Relaxed structures from a DFT study of these cases:
- a 2-atom Bi cluster on bare θ-TaN(0001), ending in Ta
- a single Bi adatom on bare θ-TaN(0001), ending in Ta
- a 3-atom Bi cluster on bare θ-TaN(0001), ending in Ta
- a 4-atom Bi cluster on bare θ-TaN(0001), ending in Ta

They can include metastable forms and reference structures, such as a clean host or a free molecule. Learned potentials proposed many of the starting structures, and made any amorphous part.

A slab (Bi3N36Ta48), relaxed in PBEsol with the first 36 atoms held:
87
Lattice="10.1499 0 0 -5.0749 8.79 0 0 0 27.1" pbc="T T F"
Ta 0 0 2
Ta 5.075 0 2
Ta 2.537 1.465 2
Ta 7.612 1.465 2
Ta 0 2.93 2
Ta 5.075 2.93 2
Ta -2.538 4.395 2
Ta 2.537 4.395 2
Ta 0 5.86 2
Ta 5.075 5.86 2
Ta -2.538 7.325 2
Ta 2.537 7.325 2
N 3.383 0 3.44
N 8.458 0 3.44
N 0.846 1.465 3.44
N 5.921 1.465 3.44
N -1.692 2.93 3.44
N 3.383 2.93 3.44
N 0.846 4.395 3.44
N 5.921 4.395 3.44
N -1.692 5.86 3.44
N 3.383 5.86 3.44
N -4.229 7.325 3.44
N 0.846 7.325 3.44
Ta 0 0 4.88
Ta 5.075 0 4.88
Ta 2.537 1.465 4.88
Ta 7.612 1.465 4.88
Ta 0 2.93 4.88
Ta 5.075 2.93 4.88
Ta -2.538 4.395 4.88
Ta 2.537 4.395 4.88
Ta 0 5.86 4.88
Ta 5.075 5.86 4.88
Ta -2.538 7.325 4.88
Ta 2.537 7.325 4.88
N 8.459 0.002 6.316
N 0.846 1.465 6.32
N 5.922 1.465 6.316
N -1.69 2.932 6.317
N 3.384 2.929 6.317
N 0.848 4.395 6.317
N 5.92 4.395 6.32
N -1.694 5.86 6.316
N 3.382 5.858 6.317
N 0.846 7.325 6.315
N 5.918 7.324 6.317
N -1.693 8.789 6.316
Ta 0 0.002 7.761
Ta 2.536 1.462 7.759
Ta 7.613 1.467 7.755
Ta 0.002 2.932 7.76
Ta 5.078 2.929 7.759
Ta 2.539 4.392 7.758
Ta 7.61 4.396 7.761
Ta -0.002 5.859 7.751
Ta 5.072 5.859 7.76
Ta -2.54 7.326 7.755
Ta 2.539 7.326 7.75
Ta 0.002 8.786 7.752
N 8.451 0.009 9.165
N 0.841 1.469 9.195
N 5.935 1.455 9.167
N 3.381 2.933 9.157
N 8.453 2.929 9.158
N 0.855 4.409 9.164
N 5.92 4.401 9.195
N -1.696 5.871 9.165
N 3.366 5.859 9.164
N -4.227 7.329 9.158
N 0.856 7.307 9.158
N -1.691 8.773 9.167
Ta 2.589 1.465 10.612
Ta 7.647 1.474 10.618
Ta 5.049 2.885 10.612
Ta -0.016 2.983 10.622
Ta -2.51 4.403 10.627
Ta 2.53 4.409 10.639
Ta -0.008 5.863 10.611
Ta 5.037 5.901 10.622
Ta -2.563 7.299 10.619
Ta 2.539 7.333 10.611
Ta 0.013 8.766 10.598
Ta 5.054 8.77 10.626
Bi 4.341 1.267 13.041
Bi 0.962 1.634 12.979
Bi 5.715 4.377 12.979

A slab (Bi3N36Ta48), relaxed in PBEsol with the first 36 atoms held:
87
Lattice="10.1499 0 0 -5.0749 8.79 0 0 0 27.1" pbc="T T F"
Ta 0 0 2
Ta 5.075 0 2
Ta 2.537 1.465 2
Ta 7.612 1.465 2
Ta 0 2.93 2
Ta 5.075 2.93 2
Ta -2.538 4.395 2
Ta 2.537 4.395 2
Ta 0 5.86 2
Ta 5.075 5.86 2
Ta -2.538 7.325 2
Ta 2.537 7.325 2
N 3.383 0 3.44
N 8.458 0 3.44
N 0.846 1.465 3.44
N 5.921 1.465 3.44
N -1.692 2.93 3.44
N 3.383 2.93 3.44
N 0.846 4.395 3.44
N 5.921 4.395 3.44
N -1.692 5.86 3.44
N 3.383 5.86 3.44
N -4.229 7.325 3.44
N 0.846 7.325 3.44
Ta 0 0 4.88
Ta 5.075 0 4.88
Ta 2.537 1.465 4.88
Ta 7.612 1.465 4.88
Ta 0 2.93 4.88
Ta 5.075 2.93 4.88
Ta -2.538 4.395 4.88
Ta 2.537 4.395 4.88
Ta 0 5.86 4.88
Ta 5.075 5.86 4.88
Ta -2.538 7.325 4.88
Ta 2.537 7.325 4.88
N 8.458 0.002 6.317
N 0.846 1.464 6.32
N 5.921 1.467 6.316
N -1.691 2.933 6.317
N 3.384 2.928 6.317
N 0.846 4.393 6.316
N 5.921 4.396 6.32
N -1.693 5.862 6.317
N 3.383 5.859 6.316
N -4.23 7.325 6.317
N 0.846 7.325 6.316
N -1.693 8.788 6.317
Ta -0.002 0.003 7.759
Ta 5.074 0.002 7.752
Ta 2.538 1.463 7.761
Ta 7.614 1.467 7.755
Ta 0.002 2.929 7.762
Ta 5.077 2.932 7.762
Ta -2.537 4.398 7.761
Ta 2.539 4.394 7.755
Ta -0.001 5.858 7.751
Ta 5.072 5.858 7.759
Ta -2.541 7.325 7.76
Ta 2.533 7.325 7.753
N 8.442 0.008 9.167
N 0.852 1.467 9.195
N 5.932 1.466 9.167
N -1.688 2.926 9.159
N 3.387 2.935 9.16
N 0.857 4.395 9.166
N 5.927 4.394 9.196
N -1.684 5.876 9.166
N 3.366 5.853 9.166
N -4.226 7.326 9.158
N 0.826 7.325 9.16
N -1.684 8.776 9.165
Ta 5.084 0.007 10.613
Ta 2.592 1.452 10.623
Ta 7.603 1.5 10.619
Ta 5.069 2.905 10.629
Ta -0.006 2.955 10.628
Ta -2.482 4.407 10.623
Ta 2.528 4.361 10.617
Ta 0.009 5.854 10.612
Ta 5.046 5.905 10.612
Ta -2.524 7.325 10.643
Ta 2.511 7.325 10.601
Ta 5.047 8.746 10.614
Bi 0.963 1.242 12.984
Bi 6.044 4.627 12.983
Bi 4.009 7.328 13.046

A slab (Bi3N36Ta48, net moment 4 μB), relaxed in r2SCAN+rVV10 with the first 36 atoms held:
87
Lattice="10.1499 0 0 -5.0749 8.79 0 0 0 27.1" pbc="T T F"
Ta 0 0 2
Ta 5.075 0 2
Ta 2.537 1.465 2
Ta 7.612 1.465 2
Ta 0 2.93 2
Ta 5.075 2.93 2
Ta -2.538 4.395 2
Ta 2.537 4.395 2
Ta 0 5.86 2
Ta 5.075 5.86 2
Ta -2.538 7.325 2
Ta 2.537 7.325 2
N 3.383 0 3.44
N 8.458 0 3.44
N 0.846 1.465 3.44
N 5.921 1.465 3.44
N -1.692 2.93 3.44
N 3.383 2.93 3.44
N 0.846 4.395 3.44
N 5.921 4.395 3.44
N -1.692 5.86 3.44
N 3.383 5.86 3.44
N -4.229 7.325 3.44
N 0.846 7.325 3.44
Ta 0 0 4.88
Ta 5.075 0 4.88
Ta 2.537 1.465 4.88
Ta 7.612 1.465 4.88
Ta 0 2.93 4.88
Ta 5.075 2.93 4.88
Ta -2.538 4.395 4.88
Ta 2.537 4.395 4.88
Ta 0 5.86 4.88
Ta 5.075 5.86 4.88
Ta -2.538 7.325 4.88
Ta 2.537 7.325 4.88
N 8.458 0.001 6.322
N 0.846 1.464 6.326
N 5.921 1.467 6.32
N -1.691 2.932 6.322
N 3.384 2.928 6.322
N 0.846 4.393 6.321
N 5.92 4.396 6.326
N -1.693 5.862 6.323
N 3.383 5.859 6.322
N -4.23 7.325 6.324
N 0.845 7.325 6.32
N -1.693 8.788 6.323
Ta -0.003 0.003 7.771
Ta 5.074 0.001 7.762
Ta 2.538 1.462 7.772
Ta 7.614 1.467 7.765
Ta 0.002 2.928 7.772
Ta 5.077 2.932 7.772
Ta -2.537 4.398 7.771
Ta 2.539 4.393 7.765
Ta -0.001 5.859 7.762
Ta 5.072 5.857 7.772
Ta -2.541 7.325 7.772
Ta 2.533 7.325 7.763
N 8.441 0.007 9.181
N 0.852 1.467 9.213
N 5.931 1.466 9.182
N -1.687 2.926 9.175
N 3.388 2.934 9.175
N 0.856 4.394 9.182
N 5.927 4.393 9.213
N -1.684 5.874 9.183
N 3.366 5.852 9.18
N -4.228 7.325 9.174
N 0.825 7.325 9.176
N -1.684 8.776 9.184
Ta 5.085 0.007 10.638
Ta 2.594 1.454 10.648
Ta 7.603 1.502 10.644
Ta -2.481 4.405 10.648
Ta 2.527 4.358 10.644
Ta 0.01 5.852 10.638
Ta 5.044 5.903 10.643
Ta 2.511 7.325 10.625
Ta 5.044 8.746 10.642
Ta 5.07 2.904 10.655
Ta -0.006 2.956 10.655
Ta -2.525 7.325 10.677
Bi 0.988 1.215 13.023
Bi 6.068 4.65 13.024
Bi 3.979 7.327 13.086

A slab (Bi3N36Ta48), relaxed in RPBE with the first 36 atoms held:
87
Lattice="10.1499 0 0 -5.0749 8.79 0 0 0 27.1" pbc="T T F"
Ta 0 0 2
Ta 5.075 0 2
Ta 2.537 1.465 2
Ta 7.612 1.465 2
Ta 0 2.93 2
Ta 5.075 2.93 2
Ta -2.538 4.395 2
Ta 2.537 4.395 2
Ta 0 5.86 2
Ta 5.075 5.86 2
Ta -2.538 7.325 2
Ta 2.537 7.325 2
N 3.383 0 3.44
N 8.458 0 3.44
N 0.846 1.465 3.44
N 5.921 1.465 3.44
N -1.692 2.93 3.44
N 3.383 2.93 3.44
N 0.846 4.395 3.44
N 5.921 4.395 3.44
N -1.692 5.86 3.44
N 3.383 5.86 3.44
N -4.229 7.325 3.44
N 0.846 7.325 3.44
Ta 0 0 4.88
Ta 5.075 0 4.88
Ta 2.537 1.465 4.88
Ta 7.612 1.465 4.88
Ta 0 2.93 4.88
Ta 5.075 2.93 4.88
Ta -2.538 4.395 4.88
Ta 2.537 4.395 4.88
Ta 0 5.86 4.88
Ta 5.075 5.86 4.88
Ta -2.538 7.325 4.88
Ta 2.537 7.325 4.88
N 8.458 0.001 6.345
N 0.845 1.464 6.349
N 5.921 1.467 6.343
N -1.692 2.932 6.345
N 3.384 2.928 6.345
N 0.846 4.393 6.343
N 5.92 4.396 6.349
N -1.693 5.862 6.345
N 3.383 5.859 6.345
N 0.846 7.325 6.343
N 5.919 7.325 6.347
N -1.693 8.788 6.345
Ta -0.002 0.002 7.817
Ta 5.074 0.002 7.805
Ta 2.538 1.462 7.815
Ta 7.614 1.466 7.809
Ta 0.002 2.929 7.815
Ta 5.077 2.931 7.815
Ta -2.537 4.398 7.815
Ta 2.539 4.394 7.809
Ta -0.001 5.859 7.805
Ta 5.073 5.858 7.817
Ta -2.541 7.325 7.815
Ta 2.534 7.325 7.807
N 8.442 0.008 9.25
N 5.932 1.466 9.249
N -1.689 2.926 9.242
N 3.386 2.934 9.243
N 0.857 4.395 9.249
N -1.685 5.875 9.25
N 3.367 5.852 9.25
N -4.227 7.325 9.247
N 0.828 7.325 9.241
N -1.685 8.775 9.25
N 0.851 1.467 9.278
N 5.926 4.393 9.278
Ta 5.084 0.006 10.721
Ta 2.589 1.453 10.733
Ta 7.603 1.5 10.73
Ta 5.069 2.906 10.739
Ta -0.006 2.954 10.739
Ta -2.486 4.407 10.733
Ta 2.528 4.361 10.73
Ta 0.009 5.854 10.721
Ta 5.046 5.9 10.738
Ta 2.512 7.325 10.711
Ta 5.047 8.749 10.738
Ta -2.524 7.325 10.759
Bi 0.983 1.25 13.166
Bi 6.063 4.616 13.167
Bi 3.958 7.327 13.229

A slab (Bi4N36Ta48), relaxed in PBEsol with the first 36 atoms held:
88
Lattice="10.1499 0 0 -5.0749 8.79 0 0 0 27.1" pbc="T T F"
Ta 0 0 2
Ta 5.075 0 2
Ta 2.537 1.465 2
Ta 7.612 1.465 2
Ta 0 2.93 2
Ta 5.075 2.93 2
Ta -2.538 4.395 2
Ta 2.537 4.395 2
Ta 0 5.86 2
Ta 5.075 5.86 2
Ta -2.538 7.325 2
Ta 2.537 7.325 2
N 3.383 0 3.44
N 8.458 0 3.44
N 0.846 1.465 3.44
N 5.921 1.465 3.44
N -1.692 2.93 3.44
N 3.383 2.93 3.44
N 0.846 4.395 3.44
N 5.921 4.395 3.44
N -1.692 5.86 3.44
N 3.383 5.86 3.44
N -4.229 7.325 3.44
N 0.846 7.325 3.44
Ta 0 0 4.88
Ta 5.075 0 4.88
Ta 2.537 1.465 4.88
Ta 7.612 1.465 4.88
Ta 0 2.93 4.88
Ta 5.075 2.93 4.88
Ta -2.538 4.395 4.88
Ta 2.537 4.395 4.88
Ta 0 5.86 4.88
Ta 5.075 5.86 4.88
Ta -2.538 7.325 4.88
Ta 2.537 7.325 4.88
N 3.385 0 6.32
N 8.458 0 6.317
N 0.847 1.464 6.315
N 5.921 1.465 6.317
N 3.384 2.931 6.315
N 8.457 2.929 6.32
N 0.844 4.395 6.315
N 5.919 4.395 6.315
N -1.691 5.859 6.315
N 3.382 5.862 6.32
N -4.229 7.326 6.315
N 0.846 7.325 6.317
Ta 5.074 0 7.761
Ta 10.147 0 7.753
Ta 2.54 1.466 7.757
Ta 7.613 1.466 7.761
Ta -0.001 2.928 7.756
Ta 5.076 2.928 7.753
Ta 2.536 4.396 7.756
Ta 7.611 4.394 7.756
Ta 0.001 5.863 7.754
Ta 5.074 5.862 7.757
Ta -2.536 7.324 7.756
Ta 2.538 7.325 7.761
N 3.372 0 9.197
N 8.47 0.001 9.17
N 0.843 1.448 9.151
N 5.915 1.476 9.169
N -1.685 2.941 9.197
N 3.399 2.935 9.151
N 0.833 4.406 9.151
N 5.907 4.385 9.151
N -1.676 5.854 9.151
N 3.389 5.85 9.197
N -4.233 7.342 9.151
N 0.84 7.315 9.169
Ta 0.041 0 10.615
Ta 5.111 0.001 10.62
Ta 7.595 1.436 10.62
Ta 2.523 1.509 10.618
Ta 0.047 2.92 10.617
Ta 5.054 2.966 10.615
Ta 2.506 4.359 10.617
Ta 7.58 4.43 10.618
Ta -0.02 5.825 10.616
Ta 5.12 5.87 10.618
Ta -2.553 7.28 10.617
Ta 2.52 7.356 10.62
Bi -1.653 2.992 12.964
Bi 3.406 5.812 12.965
Bi -1.746 8.782 12.965
Bi 6.769 0.005 13.068

A slab (Bi4N36Ta48), relaxed in PBEsol with the first 36 atoms held:
88
Lattice="10.1499 0 0 -5.0749 8.79 0 0 0 27.1" pbc="T T F"
Ta 0 0 2
Ta 5.075 0 2
Ta 2.537 1.465 2
Ta 7.612 1.465 2
Ta 0 2.93 2
Ta 5.075 2.93 2
Ta -2.538 4.395 2
Ta 2.537 4.395 2
Ta 0 5.86 2
Ta 5.075 5.86 2
Ta -2.538 7.325 2
Ta 2.537 7.325 2
N 3.383 0 3.44
N 8.458 0 3.44
N 0.846 1.465 3.44
N 5.921 1.465 3.44
N -1.692 2.93 3.44
N 3.383 2.93 3.44
N 0.846 4.395 3.44
N 5.921 4.395 3.44
N -1.692 5.86 3.44
N 3.383 5.86 3.44
N -4.229 7.325 3.44
N 0.846 7.325 3.44
Ta 0 0 4.88
Ta 5.075 0 4.88
Ta 2.537 1.465 4.88
Ta 7.612 1.465 4.88
Ta 0 2.93 4.88
Ta 5.075 2.93 4.88
Ta -2.538 4.395 4.88
Ta 2.537 4.395 4.88
Ta 0 5.86 4.88
Ta 5.075 5.86 4.88
Ta -2.538 7.325 4.88
Ta 2.537 7.325 4.88
N 3.384 0.001 6.315
N 0.844 1.465 6.315
N 5.919 1.465 6.315
N -1.691 2.929 6.315
N 3.382 2.931 6.319
N 0.846 4.395 6.317
N 5.921 4.396 6.315
N -1.69 5.86 6.319
N 3.383 5.86 6.317
N -4.228 7.324 6.315
N 0.846 7.325 6.317
N 3.382 8.789 6.319
Ta 2.536 1.467 7.756
Ta 7.611 1.463 7.756
Ta 0.001 2.932 7.754
Ta 5.074 2.932 7.756
Ta -2.535 4.395 7.756
Ta 2.538 4.394 7.76
Ta -0.001 5.86 7.76
Ta 5.072 5.86 7.754
Ta -2.535 7.325 7.756
Ta 2.538 7.325 7.76
Ta 0.001 8.788 7.754
Ta 5.074 8.788 7.756
N 3.399 0.005 9.151
N 8.464 0.01 9.196
N 0.833 1.476 9.151
N 5.908 1.454 9.152
N -1.676 2.924 9.151
N 3.389 2.919 9.196
N 0.84 4.385 9.17
N 5.918 4.412 9.151
N -1.704 5.86 9.196
N 3.394 5.859 9.169
N 0.839 7.335 9.169
N 5.917 7.308 9.152
Ta 5.055 0.034 10.617
Ta 2.505 1.43 10.616
Ta 7.582 1.5 10.617
Ta -0.021 2.894 10.616
Ta 5.122 2.94 10.616
Ta 2.521 4.424 10.619
Ta 7.597 4.35 10.616
Ta 0.033 5.861 10.619
Ta 5.116 5.86 10.617
Ta 2.519 7.295 10.618
Ta -2.552 7.37 10.616
Ta -5.029 8.782 10.616
Bi 8.489 0.039 12.964
Bi 3.424 2.865 12.962
Bi -1.755 5.86 12.964
Bi 1.694 5.849 13.066

A slab (Bi4N36Ta48, net moment 4 μB), relaxed in r2SCAN+rVV10 with the first 36 atoms held:
88
Lattice="10.1499 0 0 -5.0749 8.79 0 0 0 27.1" pbc="T T F"
Ta 0 0 2
Ta 5.075 0 2
Ta 2.537 1.465 2
Ta 7.612 1.465 2
Ta 0 2.93 2
Ta 5.075 2.93 2
Ta -2.538 4.395 2
Ta 2.537 4.395 2
Ta 0 5.86 2
Ta 5.075 5.86 2
Ta -2.538 7.325 2
Ta 2.537 7.325 2
N 3.383 0 3.44
N 8.458 0 3.44
N 0.846 1.465 3.44
N 5.921 1.465 3.44
N -1.692 2.93 3.44
N 3.383 2.93 3.44
N 0.846 4.395 3.44
N 5.921 4.395 3.44
N -1.692 5.86 3.44
N 3.383 5.86 3.44
N -4.229 7.325 3.44
N 0.846 7.325 3.44
Ta 0 0 4.88
Ta 5.075 0 4.88
Ta 2.537 1.465 4.88
Ta 7.612 1.465 4.88
Ta 0 2.93 4.88
Ta 5.075 2.93 4.88
Ta -2.538 4.395 4.88
Ta 2.537 4.395 4.88
Ta 0 5.86 4.88
Ta 5.075 5.86 4.88
Ta -2.538 7.325 4.88
Ta 2.537 7.325 4.88
N 3.384 0 6.326
N 8.458 0 6.323
N 0.846 1.464 6.321
N 5.921 1.465 6.323
N 3.384 2.931 6.321
N 8.457 2.929 6.326
N 0.844 4.395 6.321
N 5.919 4.395 6.321
N -1.691 5.859 6.321
N 3.382 5.861 6.326
N -4.229 7.326 6.321
N 0.846 7.325 6.323
Ta 5.074 0 7.773
Ta 10.147 0 7.765
Ta 2.54 1.465 7.767
Ta 7.613 1.466 7.773
Ta -0.001 2.928 7.767
Ta 5.076 2.927 7.764
Ta 2.536 4.397 7.767
Ta 7.611 4.393 7.767
Ta 0.001 5.862 7.765
Ta 5.073 5.862 7.767
Ta -2.535 7.325 7.767
Ta 2.538 7.324 7.773
N 3.371 0 9.217
N 8.468 0 9.185
N 0.843 1.449 9.167
N 5.916 1.474 9.185
N -1.686 2.941 9.217
N 3.398 2.935 9.167
N 0.833 4.406 9.167
N 5.908 4.385 9.167
N 3.389 5.849 9.217
N -1.677 5.855 9.167
N -4.233 7.341 9.167
N 0.841 7.316 9.185
Ta 0.043 0 10.643
Ta 2.522 1.509 10.644
Ta 0.047 2.92 10.644
Ta 5.053 2.967 10.643
Ta 2.506 4.359 10.644
Ta 7.58 4.431 10.644
Ta -0.021 5.823 10.645
Ta 5.121 5.869 10.644
Ta -2.554 7.28 10.644
Ta 5.111 0 10.651
Ta 7.594 1.435 10.651
Ta 2.519 7.357 10.651
Bi -1.645 3.007 13.003
Bi 3.416 5.794 13.004
Bi -1.767 8.783 13.004
Bi 6.768 0.003 13.107

A slab (Bi4N36Ta48), relaxed in RPBE with the first 36 atoms held:
88
Lattice="10.1499 0 0 -5.0749 8.79 0 0 0 27.1" pbc="T T F"
Ta 0 0 2
Ta 5.075 0 2
Ta 2.537 1.465 2
Ta 7.612 1.465 2
Ta 0 2.93 2
Ta 5.075 2.93 2
Ta -2.538 4.395 2
Ta 2.537 4.395 2
Ta 0 5.86 2
Ta 5.075 5.86 2
Ta -2.538 7.325 2
Ta 2.537 7.325 2
N 3.383 0 3.44
N 8.458 0 3.44
N 0.846 1.465 3.44
N 5.921 1.465 3.44
N -1.692 2.93 3.44
N 3.383 2.93 3.44
N 0.846 4.395 3.44
N 5.921 4.395 3.44
N -1.692 5.86 3.44
N 3.383 5.86 3.44
N -4.229 7.325 3.44
N 0.846 7.325 3.44
Ta 0 0 4.88
Ta 5.075 0 4.88
Ta 2.537 1.465 4.88
Ta 7.612 1.465 4.88
Ta 0 2.93 4.88
Ta 5.075 2.93 4.88
Ta -2.538 4.395 4.88
Ta 2.537 4.395 4.88
Ta 0 5.86 4.88
Ta 5.075 5.86 4.88
Ta -2.538 7.325 4.88
Ta 2.537 7.325 4.88
N 3.385 0 6.348
N 8.457 0 6.347
N 0.846 1.464 6.343
N 5.921 1.464 6.347
N 3.384 2.931 6.343
N 8.457 2.929 6.348
N 0.844 4.395 6.343
N 5.919 4.395 6.343
N -1.691 5.859 6.343
N 3.382 5.862 6.348
N -4.229 7.326 6.343
N 0.846 7.326 6.347
Ta 5.075 0 7.819
Ta 10.146 0 7.809
Ta 2.54 1.465 7.811
Ta 7.612 1.465 7.819
Ta -0.001 2.928 7.811
Ta 5.076 2.927 7.809
Ta 2.536 4.397 7.811
Ta 7.611 4.393 7.811
Ta 0.001 5.863 7.809
Ta 5.074 5.862 7.811
Ta -2.535 7.325 7.811
Ta 2.537 7.325 7.819
N 0.843 1.45 9.235
N 3.397 2.935 9.235
N 0.834 4.405 9.235
N 5.909 4.385 9.235
N -1.677 5.855 9.235
N -4.232 7.34 9.235
N 3.373 0 9.281
N 8.467 0 9.257
N 5.916 1.473 9.257
N -1.687 2.939 9.282
N 3.388 5.851 9.281
N 0.841 7.317 9.257
Ta 0.039 0 10.728
Ta 5.108 0 10.746
Ta 7.596 1.437 10.746
Ta 2.523 1.507 10.729
Ta 0.044 2.921 10.729
Ta 5.055 2.964 10.728
Ta 2.508 4.361 10.729
Ta 7.582 4.428 10.729
Ta -0.02 5.826 10.729
Ta 5.118 5.869 10.729
Ta -2.552 7.282 10.729
Ta 2.521 7.354 10.746
Bi -1.64 3.017 13.147
Bi 3.425 5.78 13.147
Bi -1.783 8.785 13.147
Bi 6.768 0.002 13.262
